Relaxed structures: P63/mmc Sr(10-10) on F-43m InP(110)

5 cells of Sr(10-10) on 6 of InP(110), with [0001] along [1-1-2]; the film is strained by +1.5% and −4.6% in the plane and +1.6% along its normal. The learned potential PET-MAD placed the film on the substrate, for up to three pairs of terminations. DFT then relaxed up to 6 Å on each side of the interface, with the rest of the substrate held and the rest of the film rigid, and the same atoms of each slab alone.

The interface (In66P66Sr40), relaxed in r2SCAN+rVV10:
172
Lattice="4.162 5.886 0 -16.6482 11.772 0 0 0 50.4" pbc="T T F"
P -2.083 4.235 7.648
P 2.079 4.235 7.648
P -10.407 10.121 7.648
P -6.245 10.121 7.648
P -2.083 10.121 7.648
P -10.407 16.007 7.648
In -4.165 5.468 8.309
In -0.003 5.468 8.309
In -12.489 11.354 8.309
In -8.327 11.354 8.309
In -4.165 11.354 8.309
In -12.489 17.24 8.309
In -2.079 2.93 9.868
In -10.403 8.816 9.868
In -6.241 8.816 9.868
In -2.079 8.816 9.868
In -14.565 14.702 9.868
In -10.403 14.702 9.868
P 0.002 1.466 9.968
P -8.322 7.352 9.968
P -4.16 7.352 9.968
P 0.002 7.352 9.968
P -12.484 13.238 9.968
P -8.322 13.238 9.968
P -2.08 4.383 12.002
P 2.082 4.383 12.002
P -10.404 10.269 12.002
P -6.242 10.269 12.002
P -2.08 10.269 12.002
P -10.404 16.155 12.002
In -4.16 5.865 12.062
In 0.002 5.865 12.062
In -12.484 11.752 12.062
In -8.322 11.752 12.062
In -4.16 11.752 12.062
In -12.484 17.637 12.062
P 0 1.472 14.108
In -2.081 2.943 14.108
In 2.081 2.943 14.108
P -8.324 7.357 14.108
P -4.162 7.357 14.108
P 0 7.357 14.108
In -10.405 8.829 14.108
In -6.243 8.829 14.108
In -2.081 8.829 14.108
P -12.486 13.243 14.108
P -8.324 13.243 14.108
In -10.405 14.715 14.108
In 0 0 16.189
P -6.243 4.414 16.189
P -2.081 4.415 16.189
P 2.081 4.415 16.189
In -8.324 5.886 16.189
In -4.162 5.886 16.189
In 0 5.886 16.189
P -14.567 10.3 16.189
P -10.405 10.3 16.189
P -6.243 10.3 16.189
In -12.486 11.772 16.189
In -8.324 11.772 16.189
P 0 1.472 18.27
In -2.081 2.943 18.27
In 2.081 2.943 18.27
P -8.324 7.357 18.27
P -4.162 7.357 18.27
P 0 7.357 18.27
In -10.405 8.829 18.27
In -6.243 8.829 18.27
In -2.081 8.829 18.27
P -12.486 13.243 18.27
P -8.324 13.243 18.27
In -10.405 14.715 18.27
In 0 0 20.351
P -6.243 4.414 20.351
P -2.081 4.415 20.351
P 2.081 4.415 20.351
In -8.324 5.886 20.351
In -4.162 5.886 20.351
In 0 5.886 20.351
P -14.567 10.3 20.351
P -10.405 10.3 20.351
P -6.243 10.3 20.351
In -12.486 11.772 20.351
In -8.324 11.772 20.351
P 0 1.472 22.432
In -2.081 2.943 22.432
In 2.081 2.943 22.432
P -8.324 7.357 22.432
P -4.162 7.357 22.432
P 0 7.357 22.432
In -10.405 8.829 22.432
In -6.243 8.829 22.432
In -2.081 8.829 22.432
P -12.486 13.243 22.432
P -8.324 13.243 22.432
In -10.405 14.715 22.432
P -14.571 10.311 24.405
In -12.458 11.693 24.449
P -6.27 4.451 24.504
P -2.017 4.459 24.506
P 2.05 4.457 24.479
P -10.368 10.274 24.525
P -6.284 10.303 24.529
In -12.486 17.647 24.475
In -8.374 5.928 24.58
In -4.152 5.891 24.578
In 0.021 5.996 24.575
In -8.351 11.833 24.568
In -14.506 14.639 26.432
In -10.581 14.735 26.443
In -6.315 8.75 26.529
P -12.527 13.113 26.503
In -1.907 2.996 26.581
P 0.082 7.496 26.649
In -2.177 8.885 26.587
P 0.103 1.297 26.67
In -10.475 8.944 26.692
P -8.416 13.318 26.68
P -4.155 7.23 26.759
P -8.46 7.255 26.788
In -11.708 16.758 28.108
P 2.524 4.077 28.657
P -1.435 4.388 28.724
P -10.763 10.602 28.732
In 0.784 6.021 28.768
P -6.677 9.86 28.831
P -2.511 10.004 28.849
In -8.411 11.878 28.882
In -4.632 11.442 28.982
In -12.387 12.903 29.084
In -2.638 6.675 29.17
Sr -5.897 6.913 29.346
Sr -9.043 15.073 29.5
Sr 0.302 2.201 29.571
Sr -4 3.226 29.61
Sr -9.197 8.603 30.106
P -14.649 11.647 30.343
Sr -12.877 15.624 31.332
Sr -3.274 8.875 31.538
Sr -0.715 5.555 31.626
Sr -10.486 12.047 31.619
Sr -6.613 11.057 31.663
Sr -14.737 12.138 33.4
Sr -1.822 2.276 33.85
Sr -4.804 5.071 33.773
Sr -8.177 7.332 33.913
Sr -11.804 9.235 33.997
Sr 1.943 4.35 35.335
Sr -1.387 6.704 35.335
Sr -4.716 9.059 35.335
Sr -8.046 11.413 35.335
Sr -11.376 13.768 35.335
Sr -0.14 1.409 37.747
Sr -3.469 3.763 37.747
Sr -6.799 6.118 37.747
Sr -10.129 8.472 37.747
Sr -13.458 10.827 37.747
Sr 0.283 5.53 39.127
Sr -3.047 7.884 39.127
Sr -6.376 10.239 39.127
Sr -9.706 12.593 39.127
Sr -13.036 14.947 39.127
Sr -1.802 2.583 41.5
Sr -5.131 4.938 41.5
Sr -8.461 7.292 41.5
Sr -11.79 9.646 41.5
Sr -15.12 12.001 41.5
Sr 1.948 4.345 42.795
Sr -1.382 6.699 42.795
Sr -4.712 9.053 42.795
Sr -8.041 11.408 42.795
Sr -11.371 13.762 42.795

The strained slab of P63/mmc Sr(10-10) alone (Sr40), relaxed in r2SCAN+rVV10:
40
Lattice="4.162 5.886 0 -16.6482 11.772 0 0 0 25.6" pbc="T T F"
Sr -0.18 1.417 6.552
Sr -3.51 3.772 6.552
Sr -6.84 6.126 6.552
Sr -10.169 8.48 6.552
Sr -13.499 10.835 6.552
Sr 0.233 5.542 7.839
Sr -3.096 7.897 7.839
Sr -6.426 10.251 7.839
Sr -9.756 12.606 7.839
Sr -13.085 14.96 7.839
Sr -1.852 2.599 10.2
Sr -5.182 4.954 10.2
Sr -8.511 7.308 10.2
Sr -11.841 9.663 10.2
Sr -15.17 12.017 10.2
Sr 1.894 4.367 11.589
Sr -1.435 6.721 11.589
Sr -4.765 9.075 11.589
Sr -8.095 11.43 11.589
Sr -11.424 13.784 11.589
Sr -0.188 1.426 14
Sr -3.518 3.78 14
Sr -6.848 6.134 14
Sr -10.177 8.489 14
Sr -13.507 10.843 14
Sr 0.234 5.546 15.38
Sr -3.095 7.901 15.38
Sr -6.425 10.255 15.38
Sr -9.755 12.61 15.38
Sr -13.084 14.964 15.38
Sr -1.85 2.6 17.753
Sr -5.18 4.954 17.753
Sr -8.51 7.308 17.753
Sr -11.839 9.663 17.753
Sr -15.169 12.017 17.753
Sr 1.899 4.361 19.048
Sr -1.431 6.716 19.048
Sr -4.76 9.07 19.048
Sr -8.09 11.425 19.048
Sr -11.419 13.779 19.048
